Relaxed structures: TaPd2

The outermost plane of Pd on both faces of a (001) film of TaPd2 was replaced by Ni, Ag or Pt. The film has 9 atoms in its cell. They relaxed, at the in-plane lattice that an earlier step gave it.

A (001) film of TaPd2, about 12 Å thick, relaxed in PBEsol (our DFT code):
9
Lattice="3.3377 0 0 0 3.3377 0 0 0 24.0913" pbc="T T F"
Pd 0 0 6.543
Ta 1.669 1.669 7.876
Pd 0 0 9.251
Pd 1.669 1.669 10.673
Ta 0 0 12.046
Pd 1.669 1.669 13.418
Pd 0 0 14.84
Ta 1.669 1.669 16.215
Pd 0 0 17.548

A (001) film of TaPd2, about 12 Å thick, relaxed in TM (VASP):
9
Lattice="3.3377 0 0 0 3.3377 0 0 0 24.0913" pbc="T T F"
Pd 0 0 6.49
Ta 1.669 1.669 7.847
Pd 0 0 9.229
Pd 1.669 1.669 10.661
Ta 0 0 12.046
Pd 1.669 1.669 13.431
Pd 0 0 14.863
Ta 1.669 1.669 16.245
Pd 0 0 17.602

A (001) film of TaPd2, about 12 Å thick, relaxed in r2SCAN (our DFT code):
9
Lattice="3.3377 0 0 0 3.3377 0 0 0 24.0913" pbc="T T F"
Pd 0 0 6.479
Ta 1.669 1.669 7.835
Pd 0 0 9.215
Pd 1.669 1.669 10.665
Ta 0 0 12.046
Pd 1.669 1.669 13.426
Pd 0 0 14.876
Ta 1.669 1.669 16.256
Pd 0 0 17.612

A (001) film of TaPd2, about 12 Å thick, with Ni for the outermost Pd, relaxed in PBEsol (our DFT code):
9
Lattice="3.3377 0 0 0 3.3377 0 0 0 24.0078" pbc="T T F"
Ni 0 0 6.665
Ta 1.669 1.669 7.794
Pd 0 0 9.206
Pd 1.669 1.669 10.637
Ta 0 0 12.004
Pd 1.669 1.669 13.37
Pd 0 0 14.801
Ta 1.669 1.669 16.214
Ni 0 0 17.343

A (001) film of TaPd2, about 12 Å thick, with Ni for the outermost Pd, relaxed in TM (VASP):
9
Lattice="3.3377 0 0 0 3.3377 0 0 0 24.0078" pbc="T T F"
Ni 0 0 6.615
Ta 1.669 1.669 7.758
Pd 0 0 9.184
Pd 1.669 1.669 10.625
Ta 0 0 12.004
Pd 1.669 1.669 13.383
Pd 0 0 14.824
Ta 1.669 1.669 16.25
Ni 0 0 17.392

A (001) film of TaPd2, about 12 Å thick, with Ni for the outermost Pd, relaxed in r2SCAN (our DFT code):
9
Lattice="3.3377 0 0 0 3.3377 0 0 0 24.0078" pbc="T T F"
Ni 0 0 6.609
Ta 1.669 1.669 7.742
Pd 0 0 9.171
Pd 1.669 1.669 10.629
Ta 0 0 12.004
Pd 1.669 1.669 13.379
Pd 0 0 14.837
Ta 1.669 1.669 16.266
Ni 0 0 17.398

A (001) film of TaPd2, about 12 Å thick, with Ag for the outermost Pd, relaxed in PBEsol (our DFT code):
9
Lattice="3.3377 0 0 0 3.3377 0 0 0 24.0078" pbc="T T F"
Ag 0 0 6.23
Ta 1.669 1.669 7.855
Pd 0 0 9.183
Pd 1.669 1.669 10.628
Ta 0 0 12.004
Pd 1.669 1.669 13.38
Pd 0 0 14.825
Ta 1.669 1.669 16.153
Ag 0 0 17.778

A (001) film of TaPd2, about 12 Å thick, with Ag for the outermost Pd, relaxed in TM (VASP):
9
Lattice="3.3377 0 0 0 3.3377 0 0 0 24.0078" pbc="T T F"
Ag 0 0 6.169
Ta 1.669 1.669 7.821
Pd 0 0 9.166
Pd 1.669 1.669 10.616
Ta 0 0 12.004
Pd 1.669 1.669 13.392
Pd 0 0 14.842
Ta 1.669 1.669 16.187
Ag 0 0 17.839

A (001) film of TaPd2, about 12 Å thick, with Ag for the outermost Pd, relaxed in r2SCAN (our DFT code):
9
Lattice="3.3377 0 0 0 3.3377 0 0 0 24.0078" pbc="T T F"
Ag 0 0 6.132
Ta 1.669 1.669 7.805
Pd 0 0 9.143
Pd 1.669 1.669 10.621
Ta 0 0 12.004
Pd 1.669 1.669 13.387
Pd 0 0 14.864
Ta 1.669 1.669 16.203
Ag 0 0 17.876

A (001) film of TaPd2, about 12 Å thick, with Pt for the outermost Pd, relaxed in PBEsol (our DFT code):
9
Lattice="3.3377 0 0 0 3.3377 0 0 0 24.0078" pbc="T T F"
Pt 0 0 6.527
Ta 1.669 1.669 7.784
Pd 0 0 9.237
Pd 1.669 1.669 10.634
Ta 0 0 12.004
Pd 1.669 1.669 13.374
Pd 0 0 14.771
Ta 1.669 1.669 16.224
Pt 0 0 17.481

A (001) film of TaPd2, about 12 Å thick, with Pt for the outermost Pd, relaxed in TM (VASP):
9
Lattice="3.3377 0 0 0 3.3377 0 0 0 24.0078" pbc="T T F"
Pt 0 0 6.481
Ta 1.669 1.669 7.755
Pd 0 0 9.212
Pd 1.669 1.669 10.622
Ta 0 0 12.004
Pd 1.669 1.669 13.385
Pd 0 0 14.796
Ta 1.669 1.669 16.253
Pt 0 0 17.527

A (001) film of TaPd2, about 12 Å thick, with Pt for the outermost Pd, relaxed in r2SCAN (our DFT code):
9
Lattice="3.3377 0 0 0 3.3377 0 0 0 24.0078" pbc="T T F"
Pt 0 0 6.471
Ta 1.669 1.669 7.736
Pd 0 0 9.203
Pd 1.669 1.669 10.626
Ta 0 0 12.004
Pd 1.669 1.669 13.382
Pd 0 0 14.804
Ta 1.669 1.669 16.272
Pt 0 0 17.537
